Relaxed structures from a DFT study of these cases:
- a Si dangling bond (backed by three O) with added OH near the interface of nitrided SiO2 on Si(001)
- a Si dangling bond (backed by three O) near the interface of nitrided SiO2 on Si(001)

They can include metastable forms and reference structures, such as a clean host or a free molecule. Learned potentials proposed many of the starting structures, and made any amorphous part.

A periodic cell (H5N9O80Si169), relaxed in r2SCAN:
263
Lattice="12.1738 0 0 0 12.1738 0 0.1774 0.0424 29.7856" pbc="T T T"
O 0.742 5.765 0.152
O 4.863 9.846 0.18
O 7.208 2.586 0.303
Si 10.681 11.727 0.326
Si 1.593 0.287 0.358
Si 8.756 3.046 0.548
O 1.297 3.403 0.635
Si 4.033 5.382 0.557
Si 10.794 7.883 0.615
Si 6.363 10.364 0.608
Si 5.775 1.911 0.67
Si 8.492 6.998 0.712
Si 3.418 9.271 0.728
Si 0.077 6.332 1.584
Si 9.785 1.262 1.734
Si 1.409 2.205 1.746
Si 10.938 9.885 1.814
Si 4.854 3.663 1.907
Si 8.612 4.966 1.875
Si 3.759 7.287 1.884
Si 7.356 8.643 1.9
Si 6.104 0.034 2.002
Si 2.407 10.933 1.956
Si 11.639 1.842 3.1
Si 10.553 5.436 3.096
Si 1.844 6.753 3.137
Si 8.024 0.618 3.22
Si 6.741 4.326 3.196
Si 5.564 7.918 3.243
Si 0.592 10.305 3.249
Si 3.076 2.967 3.252
Si 9.164 9.287 3.25
Si 4.234 11.639 3.292
Si 9.855 7.328 4.449
Si 0.034 0.029 4.533
Si 7.377 2.478 4.534
Si 11.051 3.646 4.527
Si 2.43 4.879 4.493
Si 6.15 6.106 4.602
Si 1.25 8.509 4.591
Si 4.896 9.761 4.566
Si 3.699 1.242 4.687
Si 8.576 11.03 4.663
Si 5.572 1.861 5.949
Si 9.204 3.079 5.895
Si 0.658 4.278 5.917
Si 4.271 5.488 5.885
Si 8.025 6.723 5.873
Si 11.6 7.918 5.923
Si 3.086 9.136 5.929
Si 6.719 10.382 5.941
Si 1.835 0.622 5.956
Si 10.427 11.615 5.963
Si 6.138 0.025 7.309
Si 9.802 1.269 7.291
Si 1.259 2.47 7.296
Si 4.915 3.69 7.279
Si 8.6 4.909 7.266
Si 0.044 6.102 7.282
Si 3.69 7.303 7.279
Si 7.372 8.536 7.257
Si 11.017 9.754 7.289
Si 2.47 10.959 7.289
Si 7.98 0.63 8.641
Si 3.091 3.072 8.649
Si 6.75 4.315 8.625
Si 5.535 7.917 8.62
Si 9.18 9.152 8.639
Si 4.298 11.583 8.644
Si 11.616 1.871 8.66
Si 10.406 5.517 8.652
Si 1.869 6.709 8.652
Si 0.667 10.339 8.661
Si 0.058 0.015 9.982
Si 3.681 1.235 9.992
Si 7.365 2.471 9.966
Si 11.027 3.707 10.009
Si 2.504 4.904 10.028
Si 6.148 6.126 10.023
Si 9.785 7.337 10.023
Si 1.259 8.516 10.039
Si 4.9 9.738 9.989
Si 8.575 10.971 10.001
Si 5.526 1.858 11.3
Si 9.189 3.098 11.325
Si 6.729 10.348 11.334
Si 10.421 11.572 11.338
Si 1.868 0.608 11.367
Si 0.679 4.291 11.384
Si 4.324 5.546 11.407
Si 7.969 6.724 11.401
Si 11.598 7.934 11.408
Si 3.084 9.13 11.395
Si 9.836 1.264 12.623
Si 6.08 12.187 12.635
Si 1.307 2.448 12.716
Si 4.983 3.681 12.681
Si 8.585 4.877 12.748
Si 7.338 8.556 12.749
Si 12.215 6.097 12.759
Si 3.708 7.362 12.831
Si 10.995 9.781 12.763
Si 2.421 10.944 12.75
Si 7.957 0.665 13.854
Si 11.644 1.821 14.043
Si 3.185 3.063 14.018
Si 4.267 11.563 14.039
Si 6.768 4.255 14.115
Si 10.414 5.423 14.129
Si 9.157 9.187 14.102
Si 1.824 6.739 14.15
Si 5.565 7.982 14.202
Si 0.609 10.359 14.197
Si 8.524 11.137 15.308
Si 3.755 1.236 15.379
Si 7.407 2.364 15.363
Si 2.519 4.848 15.372
Si 9.788 7.295 15.38
Si 12.183 0.056 15.53
Si 11.04 3.573 15.495
Si 6.162 6.05 15.502
Si 1.177 8.528 15.604
Si 4.955 9.888 15.555
Si 5.752 1.287 16.627
Si 1.864 0.926 16.733
Si 9.363 2.414 16.677
Si 0.876 3.875 16.715
Si 4.167 5.825 16.731
Si 7.932 6.974 16.728
Si 6.614 11.228 16.697
Si 10.111 12.18 16.696
Si 3.184 8.897 16.811
Si 11.376 8.073 16.895
O 3.708 7.364 17.036
O 7.244 8.487 17.02
H 10.791 9.441 16.952
O 1.389 2.41 17.283
H 5.578 1.848 17.993
O 0.718 4.89 17.98
O 2.337 12.157 17.994
O 9.018 3.212 18.114
O 4.223 5.169 18.229
N 9.958 11.342 18.245
O 0.415 10.492 18.39
N 7.178 10.803 18.358
Si 7.036 9.099 18.524
N 3.005 9.494 18.454
Si 1.957 10.81 18.818
Si 8.412 6.687 19.026
O 5.564 8.727 19.042
Si 8.469 11.66 19.1
Si 11.198 10.59 19.216
O 8.194 1.088 19.303
Si 11.193 7.471 19.254
O 8.133 8.281 19.418
Si 8.378 2.694 19.515
O 7.14 5.838 19.533
Si 0.837 5.225 19.556
Si 4.066 8.743 19.62
Si 3.805 5.595 19.744
N 9.948 6.211 19.695
O 0.429 6.795 19.742
O 6.901 3.284 19.888
O 3.701 7.198 19.959
O 2.339 4.979 20.094
N 10.978 9.027 20.064
O 11.879 4.348 20.313
O 1.974 11.07 20.411
O 11.325 11.721 20.396
Si 6.545 4.732 20.543
O 8.756 11.123 20.609
Si 10.359 4.799 20.723
O 4.948 4.929 20.684
N 9.387 3.299 20.803
O 4.038 9.631 20.983
Si 10.07 11.671 21.426
Si 2.915 10.603 21.639
Si 10.726 9.022 21.799
O 7.346 5 21.929
O 9.754 0.883 22.093
O 9.394 8.22 22.228
Si 9.297 2.403 22.316
O 10.478 5.322 22.277
O 3.487 11.959 22.302
O 10.495 10.507 22.437
O 12.008 8.461 22.627
O 2.132 9.742 22.748
O 5.854 0.534 23.101
O 7.841 2.286 23.065
O 10.415 2.967 23.32
Si 7.035 5.682 23.364
O 7.285 7.289 23.407
Si 11.014 4.445 23.541
O 5.45 5.46 23.474
Si 4.312 0.338 23.564
O 0.453 4.418 23.572
Si 0.942 9.116 23.618
Si 8.608 8.203 23.651
Si 6.987 1.264 24.01
O 2.903 5.269 24.032
O 3.85 1.789 24.162
O 8.322 9.699 24.233
O 7.837 4.888 24.53
O 7.932 0.12 24.599
O 1.46 7.921 24.579
O 0.37 10.261 24.593
Si 1.573 4.642 24.705
Si 4.386 5.433 24.656
O 9.406 7.345 24.739
O 4.154 11.409 24.741
O 10.455 4.926 24.972
H 10.322 7.422 25.038
Si 8.71 10.998 25.139
O 10.278 11.408 25.084
O 6.174 1.98 25.258
Si 4.614 2.472 25.454
O 4.643 4.094 25.532
O 4.577 6.805 25.493
O 1.875 3.305 25.551
Si 8.997 4.673 25.65
O 1.044 5.657 25.828
Si 11.664 10.933 25.753
Si 0.943 7.235 25.948
O 5.393 9.413 25.876
Si 4.371 10.659 26.139
O 8.982 3.155 26.244
O 11.548 7.525 26.237
Si 5.328 7.883 26.447
O 0.348 12.1 26.463
O 3.001 9.984 26.706
O 8.35 10.738 26.695
O 6.821 7.401 26.753
N 3.751 2.047 26.906
O 8.779 5.647 26.906
O 11.297 9.933 26.967
Si 2.275 2.947 27.082
O 1.773 7.73 27.221
O 4.849 11.755 27.25
O 10.769 1.501 27.45
O 9.289 8.213 27.393
Si 10.876 8.454 27.398
Si 8.199 7.022 27.494
Si 9.357 2.271 27.559
H 7.241 1.324 27.719
O 1.128 2.051 27.745
Si 2.921 8.719 27.728
Si 12.219 0.871 27.75
N 8.207 1.037 27.822
O 4.367 7.968 27.757
Si 4.191 0.846 28.05
O 2.328 4.266 28.048
Si 8.422 11.541 28.105
O 9.518 3.301 28.821
O 11.472 8.11 28.841
O 9.838 11.335 28.895
O 2.922 0.402 28.957
O 5.319 1.48 29.021
O 7.277 10.845 29.013
O 7.902 6.797 29.059
H 5.117 5.625 29.182
O 2.583 9.159 29.23
N 0.188 0.118 29.329
Si 2.09 4.704 29.61

A periodic cell (H5N9O80Si169), relaxed in r2SCAN:
263
Lattice="12.1738 0 0 0 12.1738 0 0.1774 0.0424 29.7856" pbc="T T T"
O 0.729 5.758 0.125
O 4.871 9.848 0.178
O 7.215 2.583 0.302
Si 10.692 11.693 0.318
Si 1.609 0.278 0.364
Si 4.017 5.369 0.545
Si 8.764 3.038 0.554
O 1.265 3.398 0.642
Si 10.773 7.904 0.64
Si 6.374 10.36 0.607
Si 5.782 1.908 0.666
Si 8.482 6.971 0.73
Si 3.426 9.276 0.731
Si 0.072 6.334 1.559
Si 9.788 1.24 1.721
Si 1.403 2.196 1.747
Si 4.851 3.658 1.899
Si 8.618 4.95 1.896
Si 3.757 7.28 1.872
Si 7.352 8.633 1.902
Si 10.923 9.885 1.856
Si 6.106 0.03 2.001
Si 2.415 10.931 1.969
Si 11.636 1.828 3.098
Si 10.562 5.436 3.098
Si 1.838 6.748 3.121
Si 8.025 0.612 3.218
Si 3.075 2.963 3.247
Si 6.735 4.317 3.198
Si 5.557 7.911 3.24
Si 9.146 9.283 3.271
Si 0.595 10.305 3.261
Si 4.24 11.637 3.298
Si 0.033 0.026 4.541
Si 7.376 2.47 4.535
Si 11.054 3.64 4.523
Si 2.428 4.877 4.485
Si 9.852 7.322 4.455
Si 6.147 6.101 4.601
Si 1.249 8.499 4.588
Si 4.895 9.754 4.568
Si 3.699 1.242 4.688
Si 8.564 11.03 4.675
Si 9.204 3.077 5.892
Si 0.66 4.272 5.913
Si 4.268 5.484 5.882
Si 8.022 6.718 5.875
Si 11.599 7.914 5.924
Si 3.084 9.13 5.929
Si 6.711 10.378 5.95
Si 1.836 0.621 5.958
Si 5.571 1.857 5.951
Si 10.424 11.61 5.966
Si 6.132 0.022 7.314
Si 9.8 1.267 7.291
Si 1.261 2.469 7.298
Si 4.915 3.688 7.279
Si 8.599 4.905 7.267
Si 0.044 6.096 7.28
Si 3.69 7.298 7.279
Si 7.37 8.531 7.26
Si 11.016 9.75 7.29
Si 2.469 10.954 7.288
Si 7.979 0.627 8.641
Si 3.092 3.07 8.649
Si 6.75 4.311 8.626
Si 5.534 7.912 8.622
Si 9.179 9.149 8.64
Si 4.293 11.579 8.646
Si 11.616 1.869 8.659
Si 10.406 5.513 8.651
Si 1.868 6.705 8.651
Si 0.666 10.337 8.66
Si 12.232 0.013 9.981
Si 3.68 1.232 9.993
Si 7.365 2.467 9.966
Si 11.028 3.704 10.009
Si 2.505 4.902 10.028
Si 6.148 6.121 10.024
Si 9.786 7.334 10.022
Si 1.259 8.514 10.037
Si 4.898 9.734 9.989
Si 8.574 10.969 10.001
Si 5.525 1.854 11.299
Si 9.191 3.094 11.324
Si 6.727 10.347 11.333
Si 10.421 11.57 11.337
Si 1.867 0.606 11.366
Si 0.68 4.288 11.383
Si 4.324 5.542 11.408
Si 7.97 6.721 11.4
Si 11.599 7.933 11.407
Si 3.083 9.128 11.394
Si 9.839 1.262 12.624
Si 6.078 12.186 12.636
Si 1.309 2.445 12.716
Si 4.982 3.675 12.682
Si 8.586 4.874 12.745
Si 7.338 8.555 12.746
Si 2.421 10.943 12.75
Si 12.218 6.096 12.756
Si 3.709 7.359 12.829
Si 10.996 9.78 12.763
Si 7.957 0.665 13.851
Si 11.649 1.816 14.046
Si 3.186 3.053 14.022
Si 4.266 11.562 14.043
Si 6.768 4.255 14.111
Si 10.416 5.42 14.124
Si 1.828 6.735 14.147
Si 9.157 9.187 14.098
Si 5.565 7.982 14.198
Si 0.612 10.36 14.197
Si 8.524 11.138 15.303
Si 3.752 1.228 15.393
Si 7.408 2.365 15.358
Si 2.524 4.842 15.368
Si 9.788 7.292 15.372
Si 12.191 0.054 15.539
Si 11.044 3.573 15.491
Si 6.162 6.05 15.496
Si 1.183 8.527 15.596
Si 4.957 9.887 15.555
Si 5.755 1.29 16.626
Si 9.364 2.421 16.669
Si 0.882 3.871 16.71
Si 4.171 5.822 16.728
Si 7.93 6.977 16.721
Si 6.616 11.232 16.694
Si 10.111 12.186 16.688
Si 1.866 0.918 16.764
Si 3.186 8.894 16.81
Si 11.38 8.077 16.877
H 10.794 9.446 16.935
O 3.706 7.359 17.034
O 7.253 8.496 17.008
O 1.39 2.411 17.293
H 5.585 1.85 17.994
O 0.728 4.901 17.964
O 2.328 12.164 18.044
O 9.019 3.228 18.103
O 4.235 5.163 18.226
N 9.955 11.352 18.237
O 0.416 10.489 18.376
N 7.18 10.81 18.356
Si 7.042 9.105 18.513
N 3.009 9.491 18.453
Si 1.952 10.794 18.838
Si 8.411 6.693 19.017
O 5.57 8.724 19.024
Si 8.47 11.674 19.094
Si 11.198 7.476 19.227
Si 11.196 10.593 19.198
O 8.192 1.104 19.285
O 8.139 8.288 19.405
Si 8.379 2.706 19.502
Si 0.845 5.232 19.54
O 7.147 5.852 19.556
Si 4.075 8.737 19.612
Si 3.812 5.591 19.739
N 9.953 6.213 19.665
O 0.432 6.801 19.726
O 6.906 3.297 19.888
O 3.71 7.192 19.949
N 10.965 9.03 20.029
O 2.342 4.98 20.085
O 11.886 4.348 20.29
O 1.944 10.985 20.444
O 11.333 11.72 20.38
Si 6.549 4.739 20.552
O 8.757 11.164 20.612
Si 10.367 4.806 20.688
O 4.95 4.928 20.689
N 9.394 3.309 20.791
O 4.058 9.612 20.981
Si 10.086 11.688 21.419
Si 2.902 10.523 21.668
Si 10.714 9.023 21.761
O 7.341 4.999 21.948
O 9.824 0.91 22.096
O 10.493 5.351 22.236
O 9.363 8.235 22.173
Si 9.291 2.41 22.302
O 3.444 11.895 22.331
O 10.486 10.503 22.415
O 12.007 8.455 22.557
O 2.175 9.599 22.771
O 7.815 2.252 22.996
O 5.83 0.5 23.081
O 10.342 3.025 23.356
Si 7.05 5.66 23.395
Si 10.987 4.488 23.518
O 5.453 5.549 23.483
O 7.449 7.221 23.544
Si 4.292 0.302 23.564
O 0.418 4.424 23.609
Si 0.897 9.086 23.611
Si 8.681 8.273 23.651
Si 6.965 1.251 23.969
O 2.898 5.25 23.99
O 3.836 1.761 24.146
O 8.246 9.747 24.184
O 0.373 10.346 24.463
O 7.925 0.144 24.595
O 7.787 4.789 24.55
Si 4.368 5.441 24.645
Si 1.586 4.62 24.703
O 1.244 7.912 24.667
H 10.181 6.963 24.774
O 9.771 7.837 24.752
O 4.16 11.393 24.758
O 10.358 5.09 24.89
Si 8.69 11.008 25.118
O 10.257 11.413 25.054
O 6.169 1.988 25.212
Si 4.607 2.46 25.425
O 1.891 3.266 25.524
O 4.637 4.083 25.486
O 4.52 6.79 25.527
Si 8.97 4.646 25.651
Si 11.644 10.883 25.677
O 1.127 5.609 25.865
O 5.376 9.386 25.892
Si 0.872 7.164 26.054
O 9.075 3.146 26.243
Si 4.366 10.64 26.153
O 11.514 7.216 26.529
Si 5.288 7.863 26.477
O 0.31 12.003 26.481
O 2.987 9.979 26.714
O 8.345 10.734 26.677
O 6.772 7.364 26.797
O 11.291 9.76 26.767
N 3.771 2.032 26.891
O 8.741 5.663 26.86
Si 2.279 2.908 27.062
O 1.768 7.718 27.258
O 4.856 11.733 27.262
Si 10.823 8.377 27.408
O 10.796 1.482 27.467
Si 8.147 6.992 27.54
O 9.226 8.187 27.479
Si 9.393 2.254 27.575
Si 12.23 0.808 27.746
O 1.149 1.977 27.7
Si 2.898 8.724 27.748
N 8.237 1.026 27.83
H 7.268 1.32 27.784
O 4.343 7.969 27.791
Si 4.209 0.839 28.047
O 2.313 4.213 28.047
Si 8.448 11.522 28.094
O 9.526 3.3 28.825
O 11.418 8.296 28.898
O 9.883 11.298 28.852
O 2.946 0.409 28.971
O 5.346 1.477 29.006
O 7.309 10.841 29.022
O 7.87 6.701 29.096
H 5.095 5.606 29.164
O 2.573 9.191 29.245
N 0.208 0.084 29.336
Si 2.071 4.683 29.6

A periodic cell (H5N9O80Si169), relaxed in HSE06:
263
Lattice="12.1738 0 0 0 12.1738 0 0.1774 0.0424 29.7856" pbc="T T T"
O 0.723 5.744 0.16
O 4.884 9.839 0.199
O 7.216 2.585 0.335
Si 10.696 11.712 0.33
Si 1.609 0.288 0.374
Si 8.762 3.042 0.573
Si 4.008 5.368 0.573
Si 6.38 10.364 0.625
Si 5.78 1.912 0.684
O 1.268 3.39 0.666
Si 10.771 7.903 0.658
Si 3.435 9.274 0.741
Si 8.49 6.972 0.751
Si 0.068 6.334 1.582
Si 9.79 1.248 1.74
Si 1.403 2.194 1.772
Si 4.852 3.66 1.92
Si 8.618 4.951 1.917
Si 3.754 7.281 1.893
Si 7.355 8.635 1.916
Si 10.925 9.893 1.86
Si 6.103 0.033 2.016
Si 2.418 10.931 1.971
Si 11.635 1.832 3.118
Si 10.561 5.438 3.114
Si 1.836 6.753 3.14
Si 8.026 0.614 3.229
Si 6.735 4.32 3.215
Si 3.076 2.964 3.265
Si 5.559 7.913 3.252
Si 9.151 9.288 3.276
Si 0.597 10.308 3.265
Si 4.236 11.639 3.308
Si 0.035 0.026 4.549
Si 7.378 2.471 4.545
Si 11.056 3.644 4.537
Si 2.43 4.881 4.497
Si 9.853 7.327 4.46
Si 6.148 6.104 4.613
Si 1.249 8.505 4.599
Si 4.895 9.757 4.575
Si 3.7 1.242 4.701
Si 8.566 11.031 4.682
Si 9.205 3.079 5.9
Si 0.663 4.275 5.923
Si 4.269 5.487 5.89
Si 8.025 6.722 5.88
Si 11.599 7.918 5.93
Si 3.085 9.132 5.935
Si 1.836 0.622 5.967
Si 5.573 1.858 5.959
Si 6.712 10.38 5.954
Si 10.426 11.611 5.972
Si 6.135 0.024 7.318
Si 9.803 1.269 7.294
Si 1.263 2.47 7.303
Si 4.916 3.69 7.283
Si 8.6 4.908 7.27
Si 0.046 6.1 7.284
Si 3.691 7.301 7.283
Si 7.371 8.534 7.262
Si 11.017 9.752 7.295
Si 2.471 10.956 7.293
Si 7.982 0.629 8.642
Si 6.751 4.314 8.626
Si 5.535 7.914 8.622
Si 9.18 9.15 8.64
Si 4.296 11.581 8.647
Si 11.618 1.871 8.661
Si 3.094 3.072 8.652
Si 10.408 5.516 8.652
Si 1.869 6.707 8.652
Si 0.668 10.338 8.661
Si 0.062 0.014 9.979
Si 3.683 1.234 9.991
Si 7.368 2.47 9.963
Si 11.031 3.707 10.007
Si 2.506 4.904 10.027
Si 6.149 6.123 10.023
Si 9.786 7.336 10.02
Si 1.26 8.514 10.036
Si 4.9 9.736 9.987
Si 8.576 10.971 9.999
Si 5.529 1.856 11.295
Si 9.193 3.098 11.319
Si 6.729 10.348 11.327
Si 10.424 11.571 11.33
Si 1.871 0.607 11.362
Si 0.682 4.29 11.38
Si 4.325 5.544 11.405
Si 7.971 6.723 11.395
Si 11.6 7.934 11.402
Si 3.085 9.128 11.389
Si 9.842 1.263 12.611
Si 6.081 12.187 12.628
Si 1.313 2.447 12.708
Si 4.987 3.677 12.675
Si 8.588 4.877 12.74
Si 7.34 8.558 12.737
Si 2.424 10.943 12.742
Si 12.217 6.098 12.751
Si 3.71 7.361 12.823
Si 11 9.781 12.754
Si 7.962 0.666 13.837
Si 11.651 1.817 14.03
Si 3.19 3.054 14.011
Si 4.27 11.56 14.031
Si 6.772 4.255 14.103
Si 10.416 5.424 14.12
Si 1.827 6.739 14.139
Si 9.16 9.187 14.085
Si 5.568 7.984 14.187
Si 0.614 10.36 14.185
Si 7.412 2.361 15.343
Si 8.534 11.139 15.286
Si 3.756 1.226 15.376
Si 2.524 4.845 15.353
Si 9.786 7.299 15.366
Si 12.195 0.057 15.52
Si 11.046 3.568 15.474
Si 6.165 6.055 15.483
Si 4.963 9.886 15.542
Si 1.184 8.531 15.589
Si 5.762 1.28 16.602
Si 1.869 0.918 16.744
Si 9.368 2.413 16.653
Si 0.882 3.866 16.692
Si 4.17 5.83 16.708
Si 7.925 6.986 16.714
Si 6.628 11.226 16.671
Si 10.117 12.188 16.669
Si 3.19 8.9 16.801
Si 11.376 8.094 16.866
H 10.794 9.466 16.919
O 3.71 7.366 17.008
O 7.235 8.495 17.003
O 1.392 2.408 17.267
O 0.725 4.891 17.946
H 5.59 1.836 17.97
O 2.328 12.161 18.02
O 9.029 3.219 18.086
O 4.234 5.173 18.203
N 9.968 11.361 18.219
N 7.196 10.815 18.332
N 3.015 9.496 18.444
O 0.425 10.482 18.375
Si 7.042 9.114 18.505
Si 1.959 10.8 18.828
Si 8.413 6.698 19.007
O 5.573 8.758 19.034
Si 8.481 11.682 19.071
Si 11.193 7.482 19.216
Si 11.2 10.593 19.184
O 8.201 1.109 19.265
O 8.135 8.289 19.39
Si 8.386 2.71 19.486
Si 0.843 5.236 19.517
O 7.162 5.848 19.551
Si 4.075 8.745 19.607
Si 3.815 5.596 19.716
N 9.956 6.22 19.655
O 0.429 6.802 19.695
O 6.914 3.299 19.872
O 3.724 7.196 19.927
N 10.961 9.034 20.02
O 2.343 4.994 20.059
O 11.887 4.356 20.271
O 1.965 11.01 20.429
O 11.343 11.721 20.362
Si 6.551 4.737 20.539
O 8.768 11.174 20.587
Si 10.372 4.812 20.677
O 4.952 4.927 20.659
N 9.394 3.319 20.777
O 4.039 9.602 20.985
Si 10.094 11.698 21.394
Si 2.897 10.533 21.664
Si 10.706 9.039 21.752
O 7.324 4.993 21.944
O 9.834 0.923 22.06
O 10.506 5.343 22.226
O 9.353 8.261 22.171
Si 9.296 2.414 22.287
O 3.451 11.891 22.338
O 10.484 10.521 22.396
O 11.994 8.474 22.555
O 2.146 9.628 22.763
O 7.828 2.242 22.991
O 5.828 0.509 23.077
O 10.349 3.023 23.34
Si 7.041 5.666 23.384
Si 10.988 4.485 23.514
O 5.446 5.564 23.476
O 7.446 7.225 23.522
Si 4.298 0.298 23.57
O 0.416 4.428 23.629
Si 8.671 8.281 23.647
Si 0.881 9.101 23.61
Si 6.966 1.253 23.965
O 2.897 5.265 23.999
O 3.832 1.749 24.16
O 8.235 9.745 24.202
O 7.777 4.801 24.544
O 0.358 10.344 24.484
O 7.914 0.141 24.596
Si 4.37 5.449 24.642
Si 1.588 4.637 24.714
O 9.756 7.827 24.74
O 1.239 7.922 24.654
H 10.157 6.953 24.755
O 4.183 11.387 24.763
O 10.341 5.085 24.877
Si 8.676 11.011 25.131
O 10.243 11.404 25.062
O 6.167 1.993 25.201
Si 4.608 2.464 25.424
O 1.903 3.29 25.539
O 4.642 4.085 25.47
O 4.538 6.79 25.53
Si 8.957 4.652 25.647
Si 11.627 10.882 25.694
O 1.134 5.632 25.87
O 5.375 9.389 25.919
Si 0.87 7.186 26.046
Si 4.373 10.65 26.168
O 9.069 3.162 26.258
O 11.513 7.234 26.518
Si 5.285 7.864 26.491
O 0.282 12.007 26.497
O 2.996 9.995 26.731
O 8.337 10.758 26.694
O 6.76 7.369 26.837
O 11.276 9.766 26.789
N 3.78 2.053 26.901
O 8.724 5.67 26.852
Si 2.284 2.919 27.073
O 1.752 7.757 27.249
O 4.847 11.754 27.271
Si 10.817 8.374 27.414
O 10.8 1.515 27.485
O 9.221 8.184 27.472
Si 9.393 2.274 27.591
Si 8.146 6.992 27.553
O 1.156 1.974 27.687
Si 12.224 0.822 27.755
N 8.239 1.045 27.845
H 7.273 1.34 27.795
O 4.324 7.96 27.792
Si 2.896 8.736 27.753
Si 4.209 0.859 28.059
O 2.306 4.21 28.075
Si 8.449 11.542 28.112
O 9.517 3.312 28.845
O 11.397 8.27 28.906
O 9.883 11.328 28.868
O 2.949 0.44 28.989
O 5.343 1.492 29.023
O 7.322 10.859 29.049
O 7.899 6.695 29.111
H 5.082 5.61 29.192
N 0.208 0.106 29.348
O 2.586 9.19 29.255
Si 2.064 4.676 29.627
